Relaxed structures from a DFT study of the asymmetric 43.1° grain boundary (3 -15 5)/(13 -9 3) (Σ37) in fluorite NiSi2

They can include metastable forms and reference structures, such as a clean host or a free molecule. Learned potentials proposed many of the starting structures, and made any amorphous part.

A form of the boundary (94 Ni and 188 Si atoms), relaxed in r2SCAN:
282
Lattice="8.5162 0 -0.003 -0.8516 13.7055 -0.0039 1.1936 -2.6742 32.0974" pbc="T T T"
Ni 4.258 0 0
Si 5.109 9.598 0.103
Si 0 1.315 0.241
Si 2.553 6.772 0.404
Ni 0.852 10.927 0.356
Si 5.102 12.235 0.579
Si -0.011 3.953 0.712
Ni 6.803 8.106 0.671
Si 2.557 9.448 0.914
Ni 4.247 5.29 0.991
Si 5.946 1.171 1.093
Si -0.012 6.616 1.222
Ni 1.685 2.489 1.331
Si 2.538 12.096 1.431
Si 5.934 3.791 1.559
Ni 6.788 13.392 1.667
Si -0.03 9.28 1.763
Si 3.389 1.021 1.918
Ni 4.23 10.643 2.019
Si 5.943 6.479 2.079
Ni 1.688 7.795 2.285
Si -0.019 11.932 2.26
Si 3.396 3.65 2.417
Ni 7.636 4.952 2.573
Si 5.945 9.153 2.582
Si 0.805 0.867 2.759
Si 3.391 6.329 2.901
Ni 5.082 2.184 3.006
Si 5.927 11.8 3.158
Si 0.808 3.494 3.251
Ni 1.663 13.112 3.312
Si 3.36 8.98 3.416
Si 6.764 0.697 3.592
Si 0.814 6.121 3.656
Ni 7.618 10.304 3.657
Ni 5.08 7.553 3.945
Si 3.39 11.653 3.978
Si 6.763 3.401 4.094
Si 0.835 8.84 4.198
Ni 2.543 4.661 4.268
Si 4.208 0.554 4.446
Si 6.75 6.022 4.476
Ni 8.432 1.865 4.673
Si 0.823 11.448 4.73
Si 4.245 3.188 5.016
Ni 5.08 12.84 5.115
Si 1.635 0.36 5.244
Si 6.726 8.726 5.34
Ni 2.506 9.986 5.318
Si 4.18 5.935 5.373
Ni -0.084 7.153 5.409
Si 6.77 11.249 5.645
Si 1.612 3.067 5.719
Ni 5.921 4.545 5.914
Si 4.282 8.555 5.916
Si 1.603 5.77 6.108
Si 7.687 0.29 6.154
Ni 3.256 1.498 6.337
Si 4.427 10.971 6.504
Si 7.45 2.902 6.648
Si 1.426 8.32 6.669
Ni -0.017 12.344 6.663
Si 5.263 0.466 7.037
Si 7.506 5.779 7.184
Ni 3.261 6.982 7.182
Ni 5.117 2.746 7.321
Si 2.122 11.201 7.309
Ni 0.69 4.188 7.443
Ni 7.636 8.115 7.505
Si 2.536 -0.094 7.749
Si 4.798 5.097 7.881
Si 0.087 10.062 8.04
Si 2.945 3.056 8.065
Si 5.899 9.401 8.269
Si 8.59 -0.1 8.518
Si 2.342 5.376 8.51
Ni 6.912 11.496 8.554
Ni 6.984 1.575 8.81
Si 6.076 -0.698 8.948
Si 3.532 8.522 8.912
Si 7.887 3.764 9.224
Ni 1.968 10.217 9.448
Si 2.721 12.329 9.538
Si 5.384 3.067 9.559
Si 7.123 7.377 9.648
Ni 6.093 5.24 9.778
Ni 1.814 0.07 10.052
Si 0.156 11.562 10.077
Si 2.587 2.263 10.225
Si 4.45 6.696 10.338
Si 8.625 1.622 10.514
Ni 5.324 8.808 10.474
Si 6.105 10.93 10.545
Si 1.868 5.893 10.771
Ni 0.919 3.711 10.923
Si 6.13 0.94 10.97
Si 3.602 10.25 11.012
Ni 4.414 12.485 11.072
Si 7.823 5.283 11.286
Ni 0.207 7.373 11.426
Si 1.041 9.506 11.417
Si 3.546 0.241 11.605
Ni 4.443 2.402 11.63
Si 5.286 4.573 11.797
Si 7.044 8.829 11.948
Si 0.994 -0.508 12.13
Ni 7.827 11.021 12.136
Si 2.719 3.874 12.266
Ni 3.576 6.023 12.413
Si 4.437 8.182 12.492
Ni 7.789 0.978 12.631
Si 6.118 12.519 12.643
Si 8.633 3.136 12.887
Si 1.879 7.501 12.964
Ni 2.725 9.669 13.094
Si 3.561 11.839 13.132
Si 6.113 2.479 13.245
Ni 6.959 4.635 13.421
Si 7.838 6.798 13.457
Ni 2.71 -0.379 13.699
Si 3.582 1.788 13.746
Si 1.026 11.129 13.658
Si 5.284 6.113 13.973
Ni 6.131 8.274 14.066
Si 0.995 1.097 14.247
Si 6.979 10.429 14.173
Ni 1.9 3.247 14.384
Si 2.711 5.425 14.465
Si 6.959 0.383 14.75
Si 4.432 9.746 14.659
Ni 5.262 11.914 14.728
Si 8.691 4.727 14.952
Ni 1.011 6.898 15.072
Si 1.87 9.059 15.157
Si 4.42 -0.294 15.286
Ni 5.276 1.873 15.341
Si 6.112 4.034 15.474
Si 7.828 8.373 15.64
Si 1.871 -0.995 15.788
Ni 0.179 10.538 15.774
Si 3.581 3.347 15.958
Ni 4.423 5.511 16.049
Si 5.266 7.674 16.139
Ni 8.668 0.484 16.323
Si 6.976 12.017 16.309
Si 1.019 2.648 16.457
Si 2.735 6.987 16.623
Ni 3.57 9.148 16.756
Si 4.427 11.315 16.811
Si 6.977 1.963 16.94
Ni 7.836 4.124 17.025
Si 8.672 6.295 17.142
Si 1.888 10.639 17.347
Ni 3.584 -0.893 17.369
Si 4.415 1.276 17.438
Si 6.136 5.596 17.632
Ni 6.947 7.775 17.714
Si 7.852 9.924 17.85
Si 1.868 0.592 17.924
Ni 2.716 2.748 18.031
Si 3.563 4.909 18.124
Si 7.821 -0.107 18.439
Si 5.265 9.234 18.351
Ni 6.137 11.401 18.398
Si 1.009 4.224 18.64
Ni 1.888 6.387 18.676
Si 2.734 8.543 18.852
Si 5.286 -0.818 18.965
Ni 6.122 1.352 19.003
Si 6.968 3.521 19.133
Si 0.214 7.885 19.21
Si 2.729 -1.498 19.454
Ni 1.058 10.044 19.466
Si 4.41 2.84 19.605
Ni 5.271 4.999 19.684
Si 6.128 7.148 19.831
Ni 1.02 0.001 19.961
Si 7.853 11.53 19.967
Si 1.803 2.193 20.149
Si 3.561 6.448 20.3
Ni 4.404 8.619 20.467
Si 5.301 10.78 20.492
Si 7.806 1.516 20.68
Ni 8.64 3.649 20.671
Si 1.024 5.738 20.811
Ni 4.432 -1.464 21.025
Si 5.245 0.771 21.085
Si 2.717 10.081 21.127
Ni 7.928 7.31 21.174
Si 6.978 5.128 21.326
Si 2.742 0.091 21.552
Ni 3.523 2.214 21.623
Si 0.222 9.4 21.583
Si 4.397 4.325 21.759
Si 6.26 8.758 21.872
Si 8.69 -0.541 22.02
Ni 7.033 10.952 22.045
Ni 2.754 5.781 22.319
Si 1.723 3.644 22.449
Si 3.463 7.955 22.538
Si 6.126 -1.307 22.559
Ni 6.879 0.804 22.649
Si 0.96 7.257 22.873
Si 2.771 11.719 23.149
Si 5.315 2.499 23.185
Ni 1.863 9.446 23.287
Ni 1.935 -0.475 23.543
Si 6.505 5.646 23.587
Si 0.257 11.121 23.58
Si 2.948 1.62 23.828
Si 5.902 7.965 24.032
Si 8.76 0.96 24.057
Si 4.049 5.924 24.216
Si 6.311 11.115 24.348
Ni 1.211 2.906 24.592
Ni 8.157 6.834 24.654
Si 6.725 -0.179 24.788
Ni 3.73 8.276 24.776
Ni 5.586 4.04 24.915
Si 1.341 5.242 24.913
Si 3.584 10.555 25.06
Ni 8.864 -1.323 25.434
Si 7.421 2.701 25.428
Si 1.397 8.119 25.449
Si 4.42 0.05 25.593
Ni 5.591 9.524 25.76
Si 1.16 10.732 25.943
Si 7.244 5.251 25.989
Si 4.565 2.466 26.181
Ni 2.926 6.477 26.183
Si 7.235 7.954 26.378
Si 2.077 -0.228 26.452
Ni 8.931 3.869 26.688
Si 4.667 5.086 26.724
Ni 6.341 1.035 26.779
Si 2.121 2.295 26.757
Si 7.211 10.661 26.853
Ni 3.767 -1.818 26.982
Si 4.602 7.833 27.081
Si 8.024 -0.426 27.367
Ni 0.415 9.157 27.425
Si 2.097 5 27.621
Si 4.639 10.467 27.651
Ni 6.304 6.36 27.829
Si 8.012 2.182 27.899
Si 2.083 7.62 28.003
Si 5.456 -0.632 28.119
Ni 3.767 3.469 28.152
Ni 1.229 0.717 28.44
Si 8.032 4.901 28.441
Si 2.083 10.324 28.505
Si 5.487 2.041 28.681
Ni 7.184 -2.091 28.785
Si 8.039 7.528 28.847
Si 2.92 -0.779 28.939
Ni 3.765 8.837 29.091
Si 5.456 4.692 29.196
Si 8.042 10.154 29.338
Si 2.902 1.869 29.515
Ni 1.211 6.07 29.524
Si 5.45 7.372 29.68
Si 8.866 -0.911 29.837
Ni 7.159 3.227 29.812
Si 2.904 4.542 30.018
Ni 4.617 0.378 30.078
Si 5.458 10.001 30.179
Si 8.877 1.741 30.334
Ni 2.058 -2.371 30.43
Si 2.913 7.231 30.538
Si 6.309 -1.075 30.666
Ni 7.162 8.533 30.766
Si 8.859 4.406 30.875
Si 2.9 9.85 31.004
Ni 4.6 5.732 31.106
Si 6.29 1.574 31.183
Ni 2.044 2.915 31.426
Si 8.858 7.068 31.385
Si 3.745 -1.213 31.518
Ni 7.994 0.095 31.741
Si 6.294 4.249 31.693
Si 8.847 9.706 31.856
Si 3.738 1.424 31.994

A form of the boundary (94 Ni and 188 Si atoms), relaxed in r2SCAN:
282
Lattice="8.5162 0 -0.0063 -0.8516 13.7055 -0.0078 1.0172 -2.6426 32.0701" pbc="T T T"
Ni 4.258 0 0
Si 5.115 9.604 0.099
Si -0.008 1.311 0.235
Ni 0.865 10.929 0.348
Si 2.559 6.78 0.407
Si 5.105 12.241 0.575
Si -0.014 3.949 0.712
Ni 6.802 8.099 0.66
Si 2.57 9.454 0.915
Ni 4.244 5.284 0.996
Si 5.94 1.166 1.098
Si -0.007 6.624 1.226
Ni 1.672 2.475 1.329
Si 2.543 12.097 1.438
Si 5.929 3.787 1.568
Si -0.022 9.278 1.742
Ni 6.784 13.398 1.672
Si 3.38 1.013 1.921
Ni 4.246 10.651 2.022
Si 5.943 6.479 2.073
Ni 1.701 7.808 2.289
Si -0.016 11.94 2.25
Si 3.388 3.637 2.413
Ni 7.638 4.954 2.571
Si 5.957 9.149 2.573
Si 0.801 0.859 2.775
Si 3.392 6.331 2.904
Ni 5.07 2.171 3.011
Si 0.798 3.479 3.248
Si 5.929 11.806 3.167
Ni 1.653 13.109 3.315
Si 3.376 9.003 3.435
Si 6.747 0.686 3.606
Si 0.822 6.121 3.639
Ni 7.642 10.307 3.621
Ni 5.087 7.556 3.946
Si 3.381 11.664 3.982
Si 6.764 3.384 4.076
Si 0.867 8.869 4.187
Ni 2.528 4.647 4.256
Si 4.18 0.548 4.459
Si 6.758 6.02 4.468
Ni 8.42 1.851 4.675
Si 0.833 11.45 4.756
Si 4.225 3.167 5.02
Ni 5.047 12.838 5.14
Si 1.606 0.328 5.286
Si 4.2 5.899 5.33
Si 6.758 8.729 5.28
Ni -0.075 7.174 5.389
Ni 2.554 10.014 5.357
Si 6.741 11.224 5.594
Si 1.594 3.047 5.717
Ni 5.936 4.514 5.883
Si 4.351 8.563 5.972
Si 1.605 5.75 6.08
Si 7.626 0.31 6.174
Ni 3.213 1.481 6.333
Si 1.518 8.284 6.568
Si 4.481 10.976 6.6
Ni -0.131 12.352 6.628
Si 7.441 2.888 6.656
Si 5.143 0.417 7.084
Si 7.545 5.749 7.064
Ni 3.317 6.924 7.128
Ni 5.06 2.746 7.306
Ni 0.68 4.183 7.438
Si 2.212 11.214 7.465
Ni 7.834 8.067 7.613
Si 2.541 -0.191 7.826
Si 4.797 5.092 7.846
Si 0.038 10.192 7.918
Si 2.892 3.059 8.042
Si 5.929 9.344 8.232
Si 8.494 -0.129 8.505
Si 2.308 5.401 8.496
Ni 6.819 11.478 8.518
Ni 6.915 1.572 8.728
Si 3.431 8.431 8.913
Si 5.99 -0.717 8.978
Si 7.823 3.757 9.2
Si 0.903 7.918 9.312
Si 5.322 3.05 9.537
Ni 1.802 10.037 9.451
Si 6.939 7.347 9.67
Ni 6.028 5.224 9.793
Ni 1.686 0.094 10.009
Si 0.13 11.583 10.04
Si 2.513 2.24 10.19
Si 4.33 6.65 10.347
Ni 5.232 8.795 10.414
Si 8.54 1.642 10.473
Si 6.017 10.941 10.514
Si 1.798 5.913 10.753
Si 6.042 0.926 10.938
Ni 0.859 3.752 10.899
Si 3.5 10.331 10.926
Ni 4.385 12.481 11.089
Si 7.733 5.271 11.316
Ni 0.097 7.407 11.428
Si 3.468 0.18 11.486
Si 0.95 9.573 11.498
Ni 4.372 2.407 11.595
Si 5.179 4.578 11.799
Si 6.901 8.863 11.965
Si 0.924 -0.499 12.082
Ni 7.74 11.023 12.118
Si 2.65 3.858 12.265
Ni 3.462 6.047 12.418
Si 4.339 8.223 12.455
Ni 7.718 1.004 12.607
Si 6.047 12.533 12.636
Si 8.549 3.159 12.862
Si 1.785 7.53 12.986
Ni 2.653 9.688 13.097
Si 3.482 11.863 13.091
Si 6.028 2.482 13.221
Ni 6.859 4.65 13.42
Si 7.726 6.813 13.464
Si 0.945 11.158 13.647
Ni 2.616 -0.368 13.674
Si 3.495 1.77 13.682
Si 5.18 6.134 13.968
Ni 6.023 8.293 14.06
Si 0.911 1.099 14.226
Si 6.883 10.453 14.161
Ni 1.813 3.245 14.367
Si 2.61 5.432 14.463
Si 6.874 0.396 14.721
Si 4.339 9.775 14.664
Ni 5.179 11.934 14.727
Si 8.605 4.732 14.939
Ni 0.905 6.917 15.065
Si 1.785 9.079 15.157
Si 4.321 -0.291 15.259
Ni 5.178 1.875 15.304
Si 6.014 4.036 15.46
Si 7.725 8.398 15.635
Si 1.775 -0.979 15.761
Ni 0.088 10.552 15.758
Si 3.494 3.347 15.936
Ni 4.329 5.522 16.035
Si 5.164 7.696 16.134
Ni 8.57 0.491 16.311
Si 6.883 12.023 16.309
Si 0.933 2.645 16.434
Si 2.644 7.007 16.609
Ni 3.48 9.168 16.765
Si 4.337 11.334 16.81
Si 6.873 1.964 16.912
Ni 7.753 4.126 17.004
Si 8.569 6.311 17.124
Ni 3.479 -0.891 17.342
Si 1.784 10.647 17.348
Si 4.319 1.268 17.405
Si 6.048 5.612 17.606
Ni 6.845 7.798 17.702
Si 7.747 9.944 17.844
Si 1.775 0.59 17.909
Ni 2.635 2.75 18.01
Si 3.478 4.909 18.101
Si 7.713 -0.115 18.422
Si 5.163 9.273 18.387
Ni 6.042 11.411 18.395
Si 0.932 4.231 18.605
Ni 1.799 6.394 18.649
Si 2.63 8.561 18.848
Si 5.176 -0.82 18.978
Ni 6.005 1.355 18.973
Si 6.873 3.513 19.083
Si 0.109 7.884 19.208
Si 2.611 -1.49 19.434
Ni 0.94 10.04 19.463
Si 4.319 2.821 19.615
Ni 5.196 4.996 19.652
Si 6.008 7.185 19.804
Ni 0.918 0.02 19.951
Si 7.734 11.542 19.988
Si 1.757 2.18 20.105
Si 3.479 6.465 20.27
Ni 4.286 8.637 20.474
Si 7.708 1.47 20.571
Ni 8.561 3.636 20.641
Si 5.19 10.863 20.583
Si 0.925 5.773 20.753
Ni 4.273 -1.437 20.98
Si 5.158 0.712 21.143
Si 2.616 10.117 21.131
Ni 7.799 7.291 21.17
Si 6.86 5.13 21.316
Si 2.641 0.102 21.556
Si 0.118 9.402 21.596
Ni 3.427 2.248 21.655
Si 4.328 4.394 21.722
Si 6.145 8.803 21.879
Si 8.528 -0.54 22.03
Ni 6.972 10.949 22.061
Ni 2.63 5.819 22.277
Si 1.719 3.696 22.399
Si 3.336 7.993 22.532
Ni 6.856 1.006 22.618
Si 7.755 3.126 22.757
Si 0.835 7.287 22.869
Si 2.669 11.76 23.091
Si 5.227 2.612 23.156
Ni 1.743 9.471 23.341
Ni 1.839 -0.435 23.552
Si 6.35 5.642 23.573
Si 0.164 11.172 23.564
Si 2.729 1.699 23.838
Si 5.766 7.984 24.027
Si 8.62 0.851 24.151
Si 3.861 5.952 24.223
Si 6.117 11.234 24.243
Ni 0.824 2.976 24.456
Si 6.446 -0.171 24.604
Ni 7.978 6.861 24.631
Ni 3.599 8.297 24.763
Ni 5.341 4.119 24.941
Si 1.113 5.294 25.005
Si 3.515 10.626 24.985
Ni 8.789 -1.309 25.442
Si 1.217 8.155 25.413
Si 4.177 0.067 25.47
Si 7.14 2.76 25.501
Ni 5.446 9.563 25.736
Si 1.032 10.733 25.895
Si 7.053 5.293 25.989
Si 4.307 2.48 26.097
Ni 2.722 6.529 26.186
Si 7.065 7.996 26.352
Si 1.917 -0.181 26.475
Ni 6.104 1.029 26.712
Ni 8.733 3.869 26.68
Si 4.459 5.145 26.739
Si 1.9 2.315 26.789
Si 7.052 10.715 26.783
Ni 3.611 -1.795 26.929
Si 4.433 7.876 27.049
Si 7.826 -0.407 27.313
Ni 0.238 9.192 27.394
Si 1.9 5.024 27.601
Si 4.478 10.495 27.61
Ni 6.13 6.396 27.814
Si 7.791 2.175 27.882
Si 1.895 7.66 27.993
Si 5.277 -0.621 28.087
Ni 3.571 3.487 28.123
Ni 1.016 0.736 28.449
Si 7.836 4.922 28.43
Si 1.911 10.357 28.464
Si 5.282 2.04 28.634
Ni 7.005 -2.065 28.755
Si 7.86 7.565 28.822
Si 2.73 -0.763 28.902
Ni 3.588 8.873 29.058
Si 5.266 4.712 29.166
Si 7.857 10.184 29.294
Si 2.701 1.894 29.496
Ni 1.02 6.09 29.498
Si 5.27 7.407 29.657
Si 8.674 -0.897 29.819
Ni 6.957 3.236 29.781
Ni 4.412 0.393 30.047
Si 2.715 4.564 29.997
Si 5.279 10.03 30.149
Si 8.68 1.765 30.327
Ni 1.874 -2.355 30.397
Si 2.729 7.257 30.501
Si 6.115 -1.054 30.631
Ni 6.986 8.568 30.741
Si 8.665 4.419 30.843
Si 2.718 9.877 30.971
Ni 4.414 5.759 31.073
Si 6.089 1.589 31.154
Ni 1.857 2.944 31.409
Si 8.672 7.094 31.357
Si 3.553 -1.198 31.494
Ni 7.793 0.114 31.721
Si 6.099 4.263 31.662
Si 8.666 9.732 31.834
Si 3.543 1.439 31.97

A form of the boundary (94 Ni and 188 Si atoms), relaxed in r2SCAN:
282
Lattice="8.5162 0 -0.0014 -0.8516 13.7055 0.0117 0.6292 -2.3362 32.0464" pbc="T T T"
Ni 4.258 0 0
Si 5.103 9.57 0.092
Si -0.003 1.322 0.233
Si 2.552 6.763 0.383
Ni 0.849 10.913 0.368
Si 5.102 12.224 0.596
Si -0.011 3.959 0.714
Ni 6.805 8.114 0.699
Si 2.557 9.418 0.897
Ni 4.246 5.319 1.03
Si 5.95 1.177 1.063
Si -0.014 6.61 1.213
Ni 1.69 2.495 1.316
Si 2.551 12.069 1.443
Si 5.939 3.812 1.539
Ni 6.793 13.409 1.656
Si -0.021 9.279 1.777
Si 3.388 1.017 1.903
Ni 4.233 10.584 1.988
Si 5.938 6.495 2.121
Ni 1.692 7.772 2.257
Si -0.029 11.931 2.266
Si 3.379 3.668 2.412
Ni 7.629 4.961 2.579
Si 5.948 9.137 2.639
Si 0.827 0.872 2.741
Ni 5.089 2.202 2.95
Si 3.391 6.348 2.95
Si 5.933 11.76 3.111
Si 0.823 3.514 3.254
Ni 1.668 13.098 3.294
Si 3.37 8.957 3.446
Si 6.785 0.728 3.56
Si 0.807 6.128 3.654
Ni 7.637 10.314 3.664
Ni 5.093 7.536 4.04
Si 3.398 11.581 3.983
Si 6.779 3.372 4.078
Si 0.808 8.81 4.169
Ni 2.521 4.676 4.299
Si 4.237 0.535 4.369
Si 6.703 5.935 4.523
Ni -0.013 1.911 4.655
Si 0.821 11.451 4.744
Si 4.18 3.152 4.889
Ni 5.095 12.825 4.952
Si 1.641 0.372 5.209
Si 6.722 8.774 5.328
Ni 2.469 9.925 5.3
Si 4.184 5.912 5.417
Ni -0.148 7.134 5.401
Si 6.62 11.253 5.736
Si 1.725 3.068 5.894
Si 7.647 0.238 5.989
Ni 5.851 4.355 5.975
Si 1.518 5.719 6.138
Si 4.268 8.664 6.11
Ni 3.387 1.425 6.286
Si 1.46 8.252 6.563
Ni -0.046 12.413 6.631
Si 7.507 2.733 6.685
Si 3.789 13.168 6.837
Si 7.486 5.745 7.066
Si 2.104 11.325 7.135
Ni 3.209 6.906 7.18
Si 5.104 2.502 7.269
Ni 0.551 4.157 7.523
Ni 7.782 8.131 7.592
Si 2.289 0.176 7.802
Si 4.628 5.113 7.842
Si -0.069 10.293 7.869
Si 5.839 9.451 8.03
Ni 3.077 3.193 8.151
Si 8.306 0.09 8.428
Ni 6.717 11.607 8.419
Si 2.226 5.268 8.543
Si 5.884 -0.507 8.864
Ni 6.651 1.745 8.942
Si 3.238 8.532 8.868
Si 7.57 3.884 9.215
Si 0.814 8.14 9.309
Ni 1.725 10.337 9.359
Si 2.412 12.499 9.516
Si 4.903 3.189 9.625
Si 6.758 7.472 9.595
Ni 5.829 5.321 9.778
Si -0.111 11.753 9.984
Ni 1.5 0.265 10.065
Si 2.396 2.432 10.134
Si 4.157 6.789 10.29
Ni 5.062 8.947 10.329
Si 5.828 11.105 10.409
Si 8.357 1.81 10.557
Si 1.649 6.13 10.687
Ni 0.726 3.929 10.794
Si 3.372 10.424 10.93
Si 5.847 1.099 11.026
Ni 4.149 12.649 10.997
Si 7.562 5.433 11.264
Ni -0.096 7.586 11.368
Si 0.757 9.743 11.418
Si 3.27 0.406 11.588
Ni 4.17 2.538 11.731
Si 4.994 4.726 11.805
Si 6.708 9.026 11.911
Ni 7.541 11.198 12.047
Si 0.704 -0.326 12.123
Si 2.456 4.025 12.254
Ni 3.282 6.211 12.386
Si 4.178 8.361 12.415
Si 5.841 12.708 12.582
Ni 7.534 1.172 12.669
Si 8.386 3.337 12.8
Si 1.59 7.683 12.95
Ni 2.459 9.848 13.011
Si 3.296 12.019 13.079
Si 5.857 2.653 13.28
Ni 6.702 4.823 13.389
Si 7.556 6.991 13.422
Si 0.744 11.316 13.612
Ni 2.439 -0.214 13.685
Si 3.294 1.95 13.783
Si 4.999 6.299 13.947
Ni 5.847 8.46 14.03
Si 6.699 10.617 14.114
Si 0.731 1.271 14.255
Ni 1.603 3.43 14.354
Si 2.428 5.61 14.44
Si 4.148 9.939 14.601
Ni 4.992 12.106 14.678
Si 6.687 0.573 14.755
Si 8.416 4.912 14.941
Ni 0.726 7.09 15.036
Si 1.594 9.25 15.094
Si 4.144 -0.114 15.276
Ni 4.997 2.055 15.367
Si 5.844 4.219 15.452
Si 7.548 8.563 15.61
Ni -0.106 10.725 15.712
Si 1.589 -0.811 15.778
Si 3.297 3.533 15.942
Ni 4.144 5.698 16.024
Si 4.991 7.863 16.106
Ni 8.394 0.672 16.337
Si 6.699 12.207 16.27
Si 0.741 2.833 16.438
Si 2.444 7.178 16.597
Ni 3.291 9.342 16.682
Si 4.144 11.511 16.772
Si 6.695 2.146 16.954
Ni 7.562 4.307 17.012
Si -0.127 6.484 17.108
Si 1.602 10.823 17.293
Ni 3.296 -0.71 17.37
Si 4.14 1.457 17.448
Si 5.86 5.787 17.608
Ni 6.686 7.966 17.694
Si 7.557 10.125 17.794
Si 1.59 0.779 17.935
Ni 2.442 2.936 18.018
Si 3.289 5.098 18.101
Si 4.995 9.446 18.266
Si 7.544 0.08 18.437
Ni 5.85 11.61 18.364
Si 0.732 4.405 18.627
Ni 1.586 6.574 18.66
Si 2.431 8.743 18.768
Si 4.993 -0.623 18.97
Ni 5.83 1.548 19.038
Si 6.698 3.714 19.099
Si -0.097 8.059 19.248
Ni 0.755 10.224 19.38
Si 2.448 -1.312 19.466
Si 4.111 3.035 19.634
Ni 5.007 5.186 19.662
Si 5.832 7.372 19.794
Si 7.584 11.723 19.926
Ni 0.747 0.199 20.001
Si 1.581 2.37 20.138
Si 3.295 6.67 20.243
Ni 4.119 8.858 20.317
Si 5.018 10.99 20.46
Si 7.531 1.653 20.631
Ni 8.384 3.81 20.681
Si 0.726 5.963 20.784
Si 2.441 10.298 21.022
Ni 4.14 -1.253 21.051
Si 4.916 0.972 21.118
Ni 7.563 7.467 21.255
Si 6.639 5.267 21.362
Si -0.069 9.586 21.491
Si 2.46 0.292 21.64
Ni 3.226 2.449 21.72
Si 4.132 4.608 21.759
Si 5.893 8.965 21.914
Ni 6.789 11.131 21.984
Si 8.399 -0.356 22.065
Ni 2.46 6.075 22.271
Si 3.386 8.207 22.424
Si 5.877 -1.103 22.533
Si 1.53 3.925 22.454
Ni 6.564 1.059 22.689
Si 7.475 3.256 22.739
Si 0.718 7.513 22.834
Ni 1.637 9.651 23.106
Si 5.051 2.864 23.18
Si 2.404 11.903 23.184
Si 6.062 6.128 23.505
Ni 1.572 -0.211 23.629
Si -0.017 11.306 23.621
Ni 5.211 8.204 23.898
Si 2.45 1.945 24.018
Si 8.358 1.103 24.18
Si 3.66 6.283 24.206
Si 5.999 11.22 24.247
Ni 0.506 3.265 24.457
Ni 7.737 7.239 24.526
Si 3.185 8.895 24.78
Si 6.184 0.072 24.914
Ni 5.08 4.49 24.869
Si 0.802 5.651 24.983
Si 4.5 -1.772 25.211
Ni 8.334 -1.016 25.417
Si 0.781 8.663 25.363
Si 6.828 3.144 25.486
Ni 4.902 9.971 25.763
Si 4.021 2.733 25.938
Si 6.77 5.678 25.91
Ni 2.438 7.041 26.074
Si 0.642 11.158 26.059
Si 6.563 8.328 26.154
Si 1.668 0.143 26.313
Ni 8.437 4.263 26.647
Si 4.105 5.484 26.631
Ni 5.819 1.471 26.748
Si 1.567 2.622 26.721
Si 6.647 11.024 26.839
Ni 3.194 -1.429 27.096
Si 4.108 8.245 27.159
Si 7.468 -0.055 27.304
Ni 8.301 9.485 27.393
Si 1.585 5.461 27.526
Ni 5.767 6.72 27.749
Si 4.052 10.861 27.679
Si 7.48 2.586 27.879
Ni 3.195 3.861 28.009
Si 1.51 8.025 27.97
Si 4.89 -0.185 28.065
Ni 0.651 1.082 28.384
Si 7.482 5.268 28.394
Si 1.504 10.668 28.488
Si 4.918 2.439 28.602
Ni 6.621 -1.701 28.755
Si 7.465 7.883 28.794
Si 2.356 -0.364 28.937
Si 4.897 5.048 29.098
Ni 3.2 9.194 29.099
Si 7.462 10.525 29.307
Si 2.34 2.259 29.409
Ni 0.659 6.435 29.47
Si 4.91 7.728 29.637
Si 8.318 -0.535 29.783
Ni 6.596 3.625 29.792
Si 2.351 4.902 29.927
Ni 4.055 0.812 30.061
Si 4.9 10.379 30.146
Si 8.309 2.117 30.272
Ni 1.496 -2.012 30.393
Si 2.35 7.584 30.51
Si 5.737 -0.673 30.606
Ni 6.598 8.901 30.733
Si 8.303 4.786 30.836
Ni 4.043 6.077 31.018
Si 2.338 10.219 30.985
Si 5.732 1.978 31.151
Ni 1.483 3.282 31.349
Si 8.299 7.437 31.334
Si 3.187 -0.828 31.452
Ni 7.439 0.484 31.681
Si 5.737 4.633 31.666
Si 8.291 10.074 31.815
Si 3.185 1.826 31.956
